Relaxed point defects in Cu2GaAlSe2S2 (C2)

Each is one defect in a periodic cell, named by the atoms that it adds and removes. Nearby atoms may have rearranged, and its site needn't be the most stable one. Unless it was free, the lattice is the bulk crystal's, which may come from another functional.

One Se vacancy (Al8Cu16Ga8S16Se15), relaxed in r2SCAN:
63
Lattice="7.7137 0 -7.7355 -19.2842 -10.7883 19.3387 -19.2658 0 3.9175" pbc="T T T"
Cu 3.515 -0.296 -3.898
Cu -3.84 -0.053 -3.808
Cu -1.9 -2.448 -1.906
S -7.673 -1.222 -1.933
S -3.867 -1.248 -1.863
S 0.049 -1.224 -1.919
S -11.689 -1.029 -1.667
Se -1.912 -3.901 0.041
Cu -7.769 -0.035 0.029
Al -9.686 -2.454 1.93
S -11.55 -1.156 1.942
S -3.809 -1.245 1.883
Al -17.334 -2.517 2.011
Cu -13.433 -2.431 1.959
Cu -5.791 -2.412 1.956
S -15.418 -1.252 2.011
S -7.752 -1.221 1.99
Cu -7.7 -5.435 3.87
Ga -11.541 -5.284 3.882
Se -13.509 -3.903 3.893
Se -9.589 -3.883 3.872
Se -5.803 -3.904 3.878
Se -17.309 -3.847 3.993
Cu -19.23 -0.096 4.002
S -11.496 -6.594 5.803
S -7.761 -6.607 5.847
Al -13.491 -2.507 5.834
Al -21.13 -2.465 5.886
Cu -17.467 -2.26 5.903
Cu -19.216 -5.54 7.674
Ga -15.447 -5.302 7.728
Se -17.399 -3.892 7.736
Cu -11.545 -5.403 7.764
Ga -23.089 -5.272 7.778
Se -21.1 -3.942 7.781
Se -13.471 -3.912 7.771
S -15.371 -6.622 9.645
Al -21.185 -7.915 9.737
Al -13.468 -7.89 9.677
Cu -17.338 -7.806 9.662
S -23.076 -6.596 9.705
S -19.303 -6.621 9.713
S -11.562 -6.621 9.708
Se -21.232 -9.303 11.648
Se -17.409 -9.299 11.589
Se -13.446 -9.32 11.612
Cu -23.141 -5.403 11.666
Ga -26.935 -5.306 11.698
Cu -13.52 -7.553 13.172
Al -24.851 -8.178 13.35
Al -17.355 -7.908 13.529
Cu -21.15 -7.813 13.538
S -26.771 -6.786 13.466
Cu -28.831 -7.783 13.619
S -23.128 -6.659 13.57
Ga -26.971 -10.675 15.515
Ga -19.277 -10.693 15.505
Se -28.938 -9.296 15.512
Se -25.007 -9.304 15.481
Se -21.222 -9.292 15.483
Se -17.306 -9.279 15.496
Ga -23.156 -10.673 19.339
Ga -31.255 -10.209 19.631
